Relaxed crystal structures

TlPF6 (Fm-3m), relaxed in r2SCAN:
{"group": "Fm-3m", "cell": {"a": 8.865}, "sites": [["Tl", "4b", 0.5, 0.5, 0.5], ["P", "4a", 0, 0, 0], ["F", "24e", 0.1825, 0, 0]]}

Tl(PF6)Ar2 (Fm-3m), relaxed in r2SCAN:
{"group": "Fm-3m", "cell": {"a": 9.054}, "sites": [["Ar", "8c", 0.25, 0.25, 0.25], ["Tl", "4b", 0.5, 0.5, 0.5], ["P", "4a", 0, 0, 0], ["F", "24e", 0.1788, 0, 0]]}

Tl(PF6)Kr2 (Fm-3m), relaxed in r2SCAN:
{"group": "Fm-3m", "cell": {"a": 9.232}, "sites": [["Kr", "8c", 0.25, 0.25, 0.25], ["Tl", "4b", 0.5, 0.5, 0.5], ["P", "4a", 0, 0, 0], ["F", "24e", 0.1754, 0, 0]]}

TlAsF6 (Fm-3m), relaxed in r2SCAN:
{"group": "Fm-3m", "cell": {"a": 9.065}, "sites": [["Tl", "4b", 0.5, 0.5, 0.5], ["As", "4a", 0, 0, 0], ["F", "24e", 0.1921, 0, 0]]}

TlBF4 (Fm-3m), relaxed in r2SCAN:
{"group": "Fm-3m", "cell": {"a": 9.615}, "sites": [["Tl", "4a", 0, 0, 0], ["Tl", "4b", 0.5, 0.5, 0.5], ["B", "8c", 0.25, 0.25, 0.25], ["F", "32f", 0.166, 0.166, 0.166]]}

Tl(PF6)Ar2 (P-3m1), relaxed in r2SCAN:
{"group": "P-3m1", "cell": {"a": 6.428, "c": 11.647}, "sites": [["Tl", "2d", "1/3", "2/3", 0.8658], ["P", "2d", "1/3", "2/3", 0.1858], ["F", "6i", 0.2148, 0.7852, 0.1033], ["F", "6i", 0.4521, 0.5479, 0.2641], ["Ar", "2c", 0, 0, 0.34], ["Ar", "2d", "1/3", "2/3", 0.5389]]}

Tl(PF6)Ar2 (P4/mbm), relaxed in r2SCAN:
{"group": "P4/mbm", "cell": {"a": 7.616, "c": 7.266}, "sites": [["Tl", "2a", 0, 0, 0], ["P", "2d", 0, 0.5, 0], ["F", "4g", 0.1514, 0.6514, 0], ["F", "8k", 0.3938, 0.8938, 0.1563], ["Ar", "4h", 0.1903, 0.6903, 0.5]]}
